Relaxed structures: P63/mmc MnBi(10-10) on R-3m Al4C3(0001)

3 cells of MnBi(10-10) on 8 of Al4C3(0001), with [0001] along [10-10]; the film is strained by +3.8% and −3.8% in the plane and +0.0% along its normal. The learned potential PET-MAD placed the film on the substrate, for up to three pairs of terminations. DFT then relaxed up to 6 Å on each side of the interface, with the rest of the substrate held and the rest of the film rigid, and the same atoms of each slab alone.

The interface (96 Al, 24 Bi, 72 C and 24 Mn atoms), relaxed in r2SCAN+rVV10:
216
Lattice="0 5.7685 0 -13.3217 0 0 0 0 53.76" pbc="T T F"
Al -9.993 1.918 7.245
Al -6.662 1.918 7.245
Al -3.332 1.918 7.245
Al -0.002 1.918 7.245
Al -11.658 4.802 7.245
Al -8.328 4.802 7.245
Al -4.997 4.802 7.245
Al -1.667 4.802 7.245
C -11.658 2.879 7.482
C -8.328 2.879 7.482
C -4.997 2.879 7.482
C -1.667 2.879 7.482
C -9.993 5.763 7.482
C -6.663 5.763 7.482
C -3.332 5.763 7.482
C -0.002 5.763 7.482
Al -11.655 2.881 9.424
Al -8.324 2.881 9.424
Al -4.994 2.881 9.424
Al -1.663 2.881 9.424
Al -13.32 5.765 9.424
Al -9.989 5.765 9.424
Al -6.659 5.765 9.424
Al -3.329 5.765 9.424
C -9.991 1.919 10.43
C -6.661 1.919 10.43
C -3.33 1.919 10.43
C 0 1.919 10.43
C -11.656 4.804 10.43
C -8.326 4.804 10.43
C -4.996 4.804 10.43
C -1.665 4.804 10.43
Al -11.655 0.957 11.412
Al -8.325 0.957 11.412
Al -4.994 0.957 11.412
Al -1.664 0.957 11.412
Al -9.99 3.841 11.412
Al -6.66 3.841 11.412
Al -3.329 3.841 11.412
Al 0.001 3.841 11.412
C -11.656 0.961 13.321
C -8.326 0.961 13.321
C -4.996 0.961 13.321
C -1.665 0.961 13.321
C -9.991 3.846 13.321
C -6.661 3.846 13.321
C -3.33 3.846 13.321
C 0 3.846 13.321
Al -9.991 1.923 13.658
Al -6.661 1.923 13.658
Al -3.33 1.923 13.658
Al 0 1.923 13.658
Al -11.656 4.807 13.658
Al -8.326 4.807 13.658
Al -4.996 4.807 13.658
Al -1.665 4.807 13.658
Al -11.656 0.961 15.477
Al -8.326 0.961 15.477
Al -4.996 0.961 15.477
Al -1.665 0.961 15.477
Al -9.991 3.846 15.477
Al -6.661 3.846 15.477
Al -3.33 3.846 15.477
Al 0 3.846 15.477
C -9.991 1.923 15.814
C -6.661 1.923 15.814
C -3.33 1.923 15.814
C 0 1.923 15.814
C -11.656 4.807 15.814
C -8.326 4.807 15.814
C -4.996 4.807 15.814
C -1.665 4.807 15.814
Al -9.991 1.923 17.726
Al -6.661 1.923 17.726
Al -3.33 1.923 17.726
Al 0 1.923 17.726
Al -11.656 4.807 17.726
Al -8.326 4.807 17.726
Al -4.996 4.807 17.726
Al -1.665 4.807 17.726
C -11.656 0.961 18.717
C -8.326 0.961 18.717
C -4.996 0.961 18.717
C -1.665 0.961 18.717
C -9.991 3.846 18.717
C -6.661 3.846 18.717
C -3.33 3.846 18.717
C 0 3.846 18.717
Al -9.991 0 19.709
Al -6.661 0 19.709
Al -3.33 0 19.709
Al 0 0 19.709
Al -11.656 2.884 19.709
Al -8.326 2.884 19.709
Al -4.996 2.884 19.709
Al -1.665 2.884 19.709
C -9.991 0 21.621
C -6.661 0 21.621
C -3.33 0 21.621
C 0 0 21.621
C -11.656 2.884 21.621
C -8.326 2.884 21.621
C -4.996 2.884 21.621
C -1.665 2.884 21.621
Al -11.656 0.961 21.958
Al -8.326 0.961 21.958
Al -4.996 0.961 21.958
Al -1.665 0.961 21.958
Al -9.991 3.846 21.958
Al -6.661 3.846 21.958
Al -3.33 3.846 21.958
Al 0 3.846 21.958
Al -9.991 0 23.776
Al -6.661 0 23.776
Al -3.33 0 23.776
Al 0 0 23.776
Al -11.656 2.884 23.776
Al -8.326 2.884 23.776
Al -4.996 2.884 23.776
Al -1.665 2.884 23.776
C -11.656 0.961 24.114
C -8.326 0.961 24.114
C -4.996 0.961 24.114
C -1.665 0.961 24.114
C -9.991 3.846 24.114
C -6.661 3.846 24.114
C -3.33 3.846 24.114
C 0 3.846 24.114
Al -11.658 0.968 26.024
Al -8.327 0.968 26.027
Al -4.996 0.968 26.027
Al -1.665 0.968 26.024
Al -9.997 3.846 26.025
Al -6.662 3.847 26.027
Al -3.326 3.846 26.025
Al 0 3.846 26.024
C -9.99 0.006 27.01
C -6.662 0.008 27.021
C -3.333 0.006 27.011
C -0.001 0.005 27.005
C -11.656 2.886 27.01
C -8.326 2.888 27.02
C -4.997 2.888 27.02
C -1.667 2.886 27.011
Al -9.996 1.929 28.024
Al -6.662 1.936 28.031
Al -3.328 1.929 28.024
Al -0.001 1.923 28.018
Al -11.662 4.817 28.008
Al -8.337 4.81 28.002
Al -4.987 4.81 28.002
Al -1.661 4.817 28.008
C -0.001 1.934 29.948
C -11.655 4.818 29.933
C -8.326 4.818 29.938
C -4.999 4.818 29.939
C -1.67 4.817 29.933
C -9.997 1.936 29.96
C -6.662 1.937 29.977
C -3.327 1.936 29.961
Al -10.005 0.018 30.214
Al -6.663 0.015 30.185
Al -3.319 0.018 30.212
Al -0.001 0.015 30.228
Al -11.663 2.898 30.194
Al -8.333 2.888 30.224
Al -4.991 2.888 30.226
Al -1.661 2.898 30.195
Bi -0.023 4.636 33.041
Bi -8.91 4.67 33
Bi -4.461 4.671 32.996
Mn -11.119 0.286 34.218
Mn -6.684 0.301 34.207
Mn -2.252 0.286 34.216
Mn -11.125 3.274 34.233
Mn -6.685 3.275 34.178
Mn -2.245 3.274 34.23
Bi -8.903 1.787 35.307
Bi -4.466 1.788 35.307
Bi -0.025 1.77 35.306
Bi -11.119 4.673 36.737
Bi -6.684 4.665 36.717
Bi -2.25 4.673 36.735
Mn -8.899 0.358 37.848
Mn -4.469 0.358 37.848
Mn -0.024 0.355 37.848
Mn -8.901 3.216 37.849
Mn -4.467 3.216 37.849
Mn -0.024 3.215 37.841
Bi -11.125 1.786 39.082
Bi -6.684 1.786 39.082
Bi -2.244 1.786 39.082
Bi -8.905 4.671 40.318
Bi -4.464 4.671 40.318
Bi -0.024 4.671 40.318
Mn -11.125 0.344 41.554
Mn -6.684 0.344 41.554
Mn -2.244 0.344 41.554
Mn -11.125 3.229 41.554
Mn -6.684 3.229 41.554
Mn -2.244 3.229 41.554
Bi -8.905 1.786 42.79
Bi -4.464 1.786 42.79
Bi -0.024 1.786 42.79
Bi -11.125 4.671 44.026
Bi -6.684 4.671 44.026
Bi -2.244 4.671 44.026
Mn -8.905 0.344 45.262
Mn -4.464 0.344 45.262
Mn -0.024 0.344 45.262
Mn -8.905 3.229 45.262
Mn -4.464 3.229 45.262
Mn -0.024 3.229 45.262
Bi -11.125 1.786 46.498
Bi -6.684 1.786 46.498
Bi -2.244 1.786 46.498

The strained slab of P63/mmc MnBi(10-10) alone (24 Bi and 24 Mn atoms), relaxed in r2SCAN+rVV10:
48
Lattice="0 5.7685 0 -13.3217 0 0 0 0 26.88" pbc="T T F"
Bi -8.904 4.677 6.699
Bi -4.463 4.677 6.699
Bi -0.023 4.677 6.699
Mn -11.125 0.294 7.933
Mn -6.684 0.294 7.933
Mn -2.243 0.294 7.933
Mn -11.124 3.291 7.933
Mn -6.684 3.291 7.933
Mn -2.243 3.291 7.933
Bi -8.904 1.793 9.012
Bi -4.463 1.793 9.012
Bi -0.023 1.793 9.012
Bi -11.124 4.678 10.462
Bi -6.684 4.678 10.462
Bi -2.243 4.678 10.462
Mn -8.904 0.366 11.58
Mn -4.464 0.366 11.58
Mn -0.023 0.366 11.58
Mn -8.904 3.221 11.58
Mn -4.464 3.221 11.58
Mn -0.023 3.221 11.58
Bi -11.125 1.794 12.822
Bi -6.684 1.794 12.822
Bi -2.244 1.794 12.822
Bi -8.905 4.679 14.058
Bi -4.464 4.679 14.058
Bi -0.023 4.679 14.058
Mn -11.125 0.352 15.294
Mn -6.684 0.352 15.294
Mn -2.244 0.352 15.294
Mn -11.125 3.237 15.294
Mn -6.684 3.237 15.294
Mn -2.244 3.237 15.294
Bi -8.905 1.794 16.53
Bi -4.464 1.794 16.53
Bi -0.023 1.794 16.53
Bi -11.125 4.679 17.766
Bi -6.684 4.679 17.766
Bi -2.244 4.679 17.766
Mn -8.905 0.352 19.002
Mn -4.464 0.352 19.002
Mn -0.023 0.352 19.002
Mn -8.905 3.237 19.002
Mn -4.464 3.237 19.002
Mn -0.023 3.237 19.002
Bi -11.125 1.794 20.238
Bi -6.684 1.794 20.238
Bi -2.244 1.794 20.238
